Relaxed crystal structures

K2W3O9(TeO3) (P21/c), relaxed in r2SCAN:
{"group": "P2_1/c", "cell": {"a": 7.306, "b": 11.758, "c": 14.556, "beta": 119.48}, "sites": [["K", "4e", 0.1252, 0.0628, 0.3807], ["K", "4e", 0.1673, 0.0454, 0.918], ["W", "4e", 0.1692, 0.2489, 0.6605], ["W", "4e", 0.2997, 0.7416, 0.3182], ["W", "4e", 0.3501, 0.702, 0.0778], ["Te", "4e", 0.4479, 0.5065, 0.6985], ["O", "4e", 0.0378, 0.7324, 0.9755], ["O", "4e", 0.0492, 0.6883, 0.3037], ["O", "4e", 0.1631, 0.116, 0.7147], ["O", "4e", 0.1943, 0.0795, 0.1328], ["O", "4e", 0.2295, 0.6157, 0.7853], ["O", "4e", 0.2543, 0.695, 0.186], ["O", "4e", 0.3071, 0.5573, 0.0523], ["O", "4e", 0.3396, 0.6203, 0.5962], ["O", "4e", 0.3786, 0.1973, 0.3141], ["O", "4e", 0.3999, 0.223, 0.6457], ["O", "4e", 0.407, 0.7377, 0.9702], ["O", "4e", 0.4308, 0.5771, 0.3695]]}

Cs2W3O9(TeO3) (P63), relaxed in r2SCAN:
{"group": "P6_3", "cell": {"a": 7.34, "c": 12.545}, "sites": [["Cs", "2b", "1/3", "2/3", 0.14], ["Cs", "2b", "2/3", "1/3", 0.2793], ["Te", "2a", 0, 0, 0.2091], ["W", "6c", 0.3382, 0.147, 0.9737], ["O", "6c", 0.2611, 0.1347, 0.1375], ["O", "6c", 0.3867, 0.1939, 0.8376], ["O", "6c", 0.126, 0.2479, 0.9653], ["O", "6c", 0.5481, 0.09, 0.0102]]}

Mg3W2TeO12 (P2/c), relaxed in r2SCAN:
{"group": "P2/c", "cell": {"a": 4.686, "b": 5.661, "c": 14.888, "beta": 91.34}, "sites": [["W", "4g", 0.0106, 0.1858, 0.0821], ["Te", "2e", 0, 0.8383, 0.25], ["Mg", "4g", 0.5056, 0.6743, 0.085], ["Mg", "2f", 0.5, 0.3524, 0.25], ["O", "4g", 0.2154, 0.8944, 0.1432], ["O", "4g", 0.2198, 0.8922, 0.4815], ["O", "4g", 0.2134, 0.893, 0.8114], ["O", "4g", 0.2609, 0.3837, 0.1326], ["O", "4g", 0.2588, 0.3728, 0.4667], ["O", "4g", 0.2542, 0.3757, 0.8022]]}

W2Te3O15 (R-3c), relaxed in r2SCAN:
{"group": "R-3c", "cell": {"a": 5.035, "c": 65.557}, "sites": [["Te", "6b", 0, 0, 0], ["Te", "12c", 0, 0, 0.0997], ["W", "12c", 0, 0, 0.2001], ["O", "36f", 0.3912, -0.0012, 0.05], ["O", "36f", 0.608, -0.0004, 0.1499], ["O", "18e", 0.3727, 0, 0.25]]}

Al2W2TeO12 (Cmm2), relaxed in r2SCAN:
{"group": "Cmm2", "cell": {"a": 6.448, "b": 6.342, "c": 8.922}, "sites": [["W", "2b", 0, 0.5, 0.16], ["Te", "2a", 0, 0, 0.357], ["Al", "2b", 0, 0.5, 0.5126], ["Al", "2a", 0, 0, 0.6906], ["W", "2b", 0, 0.5, 0.8279], ["O", "4d", 0.3058, 0, 0.0175], ["O", "4e", 0, 0.2064, 0.2], ["O", "4d", 0.3015, 0, 0.3529], ["O", "4e", 0, 0.1975, 0.5174], ["O", "4d", 0.3, 0, 0.675], ["O", "4e", 0, 0.2118, 0.8263]]}

WTeO6 (P21/c), relaxed in r2SCAN:
{"group": "P2_1/n", "cell": {"a": 5.105, "b": 5.261, "c": 7.34, "beta": 89.98}, "sites": [["Te", "2c", 0, 0.5, 0], ["W", "2b", 0.5, 0, 0], ["O", "4e", 0.0956, 0.4846, 0.2501], ["O", "4e", 0.7006, 0.2955, 0.0481], ["O", "4e", 0.2001, 0.2031, 0.9529]]}

W2Te3O15 (C2/c), relaxed in r2SCAN:
{"group": "I2/a", "cell": {"a": 5.266, "b": 5.04, "c": 36.21, "beta": 93.51}, "sites": [["W", "8f", 0.2956, 0.2416, 0.0502], ["Te", "8f", 0.2501, 0.2496, 0.1505], ["Te", "4d", 0.25, 0.25, 0.25], ["O", "4e", 0.25, 0.3497, 0], ["O", "8f", 0.2499, 0.1407, 0.1002], ["O", "8f", 0.2499, 0.3794, 0.2002], ["O", "8f", 0.0685, 0.558, 0.0603], ["O", "8f", 0.9504, 0.0623, 0.0396], ["O", "8f", 0.9397, 0.439, 0.1375], ["O", "8f", 0.0624, 0.9376, 0.163], ["O", "8f", 0.0619, 0.5617, 0.2628]]}

W2Te3O15 (P2/c), relaxed in r2SCAN:
{"group": "P2/a", "cell": {"a": 5.267, "b": 5.04, "c": 36.178, "beta": 93.55}, "sites": [["W", "4g", 0.3, 0.2414, 0.0503], ["W", "4g", 0.199, 0.2416, 0.1506], ["Te", "4g", 0.2495, 0.2508, 0.2509], ["Te", "4g", 0.2495, 0.25, 0.3505], ["Te", "4g", 0.2498, 0.25, 0.4502], ["O", "2e", 0.25, 0.3494, 0], ["O", "4g", 0.249, 0.1558, 0.1004], ["O", "4g", 0.2455, 0.3619, 0.2006], ["O", "4g", 0.249, 0.1208, 0.3007], ["O", "4g", 0.2497, 0.3792, 0.4003], ["O", "2f", 0.25, 0.1208, 0.5], ["O", "4g", 0.0743, 0.5611, 0.0604], ["O", "4g", 0.952, 0.064, 0.04], ["O", "4g", 0.4245, 0.561, 0.1402], ["O", "4g", 0.5475, 0.0634, 0.1607], ["O", "4g", 0.0613, 0.5622, 0.2636], ["O", "4g", 0.9388, 0.0605, 0.2379], ["O", "4g", 0.9375, 0.4383, 0.3377], ["O", "4g", 0.0615, 0.9382, 0.3633], ["O", "4g", 0.0618, 0.5618, 0.4629], ["O", "4g", 0.9378, 0.0618, 0.4374]]}
